Crystal record: Ca4Mg2CoRh3 (C2)

This crystal was derived from Ca2MgRh2 (Immm; itself a constructed crystal) by replacing 25% of the Rh by Co in an ordered pattern.

Method
The geometry is from PBEsol (420 eV cutoff) under symmetry constraints. Values from the hybrid HSE06 and the machine-learned potential MACE-MPA-0 follow a separate relaxation.

Computing times, on virtual CPUs of a shared AMD EPYC server
Method | k-points | One run
PBEsol | 6×6×6 | 4 min on 1 CPU
r2SCAN | 6×6×6 | 2.4 min on 2 CPUs
HSE06 | 6×6×6 | 2.3 min on 16 CPUs
HISS | 6×6×6 | 2.2 min on 16 CPUs
MACE-MPA-0 | n/a | under 1 s on 1 CPU
PBEsol+DMFT (w2dynamics) | 8×8×8 | not given
One run is the wall time to compute the 10-atom cell from scratch, at fixed geometry with those k-points, plus any analysis of its bands, orbitals and charges, which differs between methods. DMFT's k-points and times are for primitive cells, which can have fewer atoms, and one run covers its bands and all the iterations of its loop.

HSE06 tends to make a metal's bands too wide and its moments too large, so a GGA is often nearer to measurement. Bulk Ca4Mg2CoRh3 was computed with parallel spins. At its relaxed geometry under PBEsol, the lower of two antiparallel starts ends within 15 meV per magnetic atom, so the true order is left open.

Properties
Property | PBEsol | HSE06 | MACE-MPA-0
Formation energy (eV/atom) | −0.222 | n/a | −0.296
Spin moment per atom (μB) | 0.10 | 0.18 | n/a
Volume per atom (Å³) | 20.75 | n/a | 22.07
Bulk modulus (GPa) | 63 | n/a | 53

It has no band gap in PBEsol, and the states at the Fermi level are mainly Rh d and Co d. It has none in HSE06 or HISS either. Dynamical mean-field theory (PBEsol+DMFT in w2dynamics; U = 7.3 eV and J = 0.88 eV on Co d; U = 4.5 eV and J = 0.67 eV on Rh d) describes the paramagnet at 600 K. Such results depend on U and J. The paramagnet is a metal whose quasiparticles are damped, so its mass enhancement is rough. It has a mass enhancement of 2.0 and unscreened d moments of up to 1.0 μB.

Stability
At 0 K, PBEsol finds no imaginary vibration at the zone centre.

Structure
The crystal is monoclinic (C2). Its primitive cell in JSON:
{"lattice_angstrom": [[-2.129, 2.8097, -4.3399], [-2.129, -2.8097, -4.3399], [-6.381, 2.8097, 4.337]], "species": ["Mg", "Mg", "Ca", "Ca", "Ca", "Ca", "Co", "Rh", "Rh", "Rh"], "fractional": [[0.9978, 0.7511, 0.7536], [0.0025, 0.2485, 0.2464], [0.7, 0.853, 0.1532], [0.7055, 0.346, 0.6453], [0.2993, 0.6491, 0.3547], [0.3002, 0.1468, 0.8468], [0.2826, 0.7174, 0.0], [0.2702, 0.2298, 0.5], [0.7111, 0.2889, 0.0], [0.7307, 0.7693, 0.5]]}